Relaxed surfaces of TlSmMo2O8 (Pbcn)

Miller indices refer to the conventional cell with roughly a = 5.1 Å, b = 18.7 Å, c = 8.1 Å. A slab's termination, or an adsorbate's site, needn't be the most stable one. Unless it was free, the lattice is the bulk crystal's, which may come from another functional.

A (010) slab (8 Mo, 32 O, 4 Sm and 4 Tl atoms), relaxed in r2SCAN+rVV10:
48
Lattice="5.1185 0 0 0 8.0768 0 0 0 33.1817" pbc="T T F"
Tl 0 6.058 7.962
O 3.132 4.225 8.499
O 1.987 7.891 8.499
O 3.706 1.305 10.132
O 1.412 2.734 10.132
Mo 2.466 4.142 10.076
Mo 2.653 7.973 10.076
O 1.322 5.535 10.211
O 3.796 6.58 10.211
O 1.294 0.011 11.31
O 3.825 4.028 11.31
Sm 0 2.019 11.855
Sm 0 6.058 12.093
O 1.293 4.07 12.631
O 3.826 8.046 12.631
O 1.345 1.526 13.696
O 3.774 2.512 13.696
O 3.706 5.316 13.839
O 1.412 6.8 13.839
Mo 2.465 0.138 13.855
Mo 2.654 3.9 13.855
O 3.127 0.202 15.448
O 1.991 3.837 15.448
Tl 0 2.019 16.236
Tl 2.559 6.058 16.945
O 4.55 4.24 17.734
O 0.568 7.875 17.734
O 3.971 1.277 19.343
O 1.147 2.761 19.343
Mo 0.094 4.177 19.327
Mo 5.024 7.938 19.327
O 1.215 5.565 19.486
O 3.904 6.551 19.486
O 1.266 0.031 20.551
O 3.852 4.007 20.551
Sm 2.559 2.019 21.089
Sm 2.559 6.058 21.326
O 1.265 4.049 21.871
O 3.853 8.066 21.871
O 1.237 1.496 22.97
O 3.881 2.542 22.97
O 3.971 5.343 23.05
O 1.147 6.772 23.05
Mo 0.094 0.104 23.105
Mo 5.025 3.935 23.105
O 4.546 0.186 24.683
O 0.572 3.852 24.683
Tl 2.559 2.019 25.22

A (010) slab (16 Mo, 64 O, 8 Sm and 8 Tl atoms), relaxed in r2SCAN+rVV10 with the first 50 atoms held:
96
Lattice="5.1185 0 0 0 8.0768 0 0 0 51.5562" pbc="T T F"
Tl 0 2.019 16.264
Tl 2.559 6.058 16.917
O 4.55 4.274 17.714
O 0.568 7.842 17.714
O 3.981 1.249 19.307
O 1.137 2.79 19.307
Mo 0.091 4.21 19.308
Mo 5.028 7.905 19.308
O 1.219 5.593 19.478
O 3.9 6.522 19.478
O 1.266 0.029 20.532
O 3.852 4.009 20.532
Sm 2.559 2.019 21.035
Sm 2.559 6.058 21.334
O 1.266 4.068 21.837
O 3.852 8.047 21.837
O 1.219 1.555 22.89
O 3.9 2.484 22.89
Mo 0.091 0.172 23.061
Mo 5.028 3.867 23.061
O 3.981 5.287 23.061
O 1.137 6.828 23.061
O 4.55 0.235 24.654
O 0.568 3.803 24.654
Tl 2.559 2.019 25.452
Tl 0 6.058 26.104
O 3.127 4.274 26.902
O 1.991 7.842 26.902
O 3.696 1.249 28.495
O 1.422 2.79 28.495
Mo 2.469 4.21 28.495
Mo 2.65 7.905 28.495
O 1.34 5.593 28.666
O 3.778 6.522 28.666
O 1.293 0.029 29.719
O 3.826 4.009 29.719
Sm 0 2.019 30.222
Sm 0 6.058 30.522
O 1.293 4.068 31.024
O 3.826 8.047 31.024
O 1.34 1.555 32.078
O 3.778 2.484 32.078
Mo 2.469 0.172 32.248
Mo 2.65 3.867 32.248
O 3.696 5.287 32.249
O 1.422 6.828 32.249
O 3.127 0.235 33.842
O 1.991 3.803 33.842
Tl 0 2.019 34.639
Tl 2.559 6.058 35.292
Tl 0 6.058 7.972
O 3.131 4.225 8.504
O 1.987 7.89 8.504
O 3.705 1.304 10.137
O 1.413 2.734 10.137
Mo 2.466 4.142 10.082
Mo 2.652 7.973 10.082
O 1.322 5.535 10.219
O 3.796 6.581 10.219
O 1.293 0.01 11.315
O 3.826 4.028 11.315
Sm 0 2.019 11.86
Sm 0 6.058 12.101
O 1.295 4.068 12.632
O 3.824 8.048 12.632
O 1.342 1.529 13.701
O 3.776 2.51 13.701
O 3.703 5.312 13.848
O 1.416 6.803 13.848
Mo 2.466 0.144 13.858
Mo 2.653 3.894 13.858
O 3.133 0.213 15.449
O 1.986 3.825 15.449
O 4.545 4.252 36.108
O 0.574 7.864 36.108
O 3.975 1.274 37.708
O 1.144 2.764 37.708
Mo 0.094 4.183 37.698
Mo 5.025 7.932 37.698
O 1.217 5.567 37.855
O 3.901 6.548 37.855
O 1.265 0.029 38.924
O 3.854 4.009 38.924
Sm 2.559 2.019 39.455
Sm 2.559 6.058 39.696
O 1.267 4.049 40.241
O 3.852 8.066 40.241
O 1.237 1.496 41.337
O 3.882 2.542 41.337
O 3.972 5.343 41.419
O 1.146 6.773 41.419
Mo 0.093 0.104 41.474
Mo 5.026 3.934 41.474
O 4.546 0.187 43.052
O 0.572 3.852 43.052
Tl 2.559 2.019 43.584
